Relaxed crystal structures

Cs2SeS (P21/c), relaxed in r2SCAN:
{"group": "P2_1/c", "cell": {"a": 8.611, "b": 6.346, "c": 12.955, "beta": 98.84}, "sites": [["Cs", "4e", 0.001, 0.2128, 0.1152], ["Cs", "4e", 0.4732, 0.5975, 0.8487], ["Se", "4e", 0.3424, 0.5967, 0.5706], ["S", "4e", 0.1773, 0.7101, 0.1531]]}

Cs2SeS (Imm2), relaxed in r2SCAN:
{"group": "Imm2", "cell": {"a": 5.314, "b": 9.214, "c": 7.53}, "sites": [["Cs", "4d", 0, 0.2704, 0], ["Se", "2a", 0, 0, 0.3493], ["S", "2a", 0, 0, 0.6494]]}

Cs2SeS (P31m), relaxed in r2SCAN:
{"group": "P31m", "cell": {"a": 9.603, "c": 6.409}, "sites": [["Cs", "3c", 0.3078, 0, 0], ["Cs", "3c", 0.644, 0, 0.5292], ["Se", "1a", 0, 0, 0.3396], ["S", "1a", 0, 0, 0.6922], ["Se", "2b", "1/3", "2/3", 0.1938], ["S", "2b", "1/3", "2/3", 0.8388]]}

Y2AlS (Cmcm), relaxed in r2SCAN:
{"group": "Cmcm", "cell": {"a": 4.033, "b": 22.274, "c": 4.114}, "sites": [["Y", "4c", 0, 0.0723, 0.25], ["Y", "4c", 0, 0.3161, 0.25], ["Al", "4c", 0, 0.4623, 0.25], ["S", "4c", 0, 0.194, 0.25]]}

Y2SiS (I41/amd), relaxed in r2SCAN:
{"group": "I4_1/amd", "origin": 2, "cell": {"a": 5.704, "c": 11.445}, "sites": [["Y", "8e", 0, 0.25, 0.1252], ["Si", "4a", 0, 0.75, 0.125], ["S", "4b", 0, 0.25, 0.375]]}
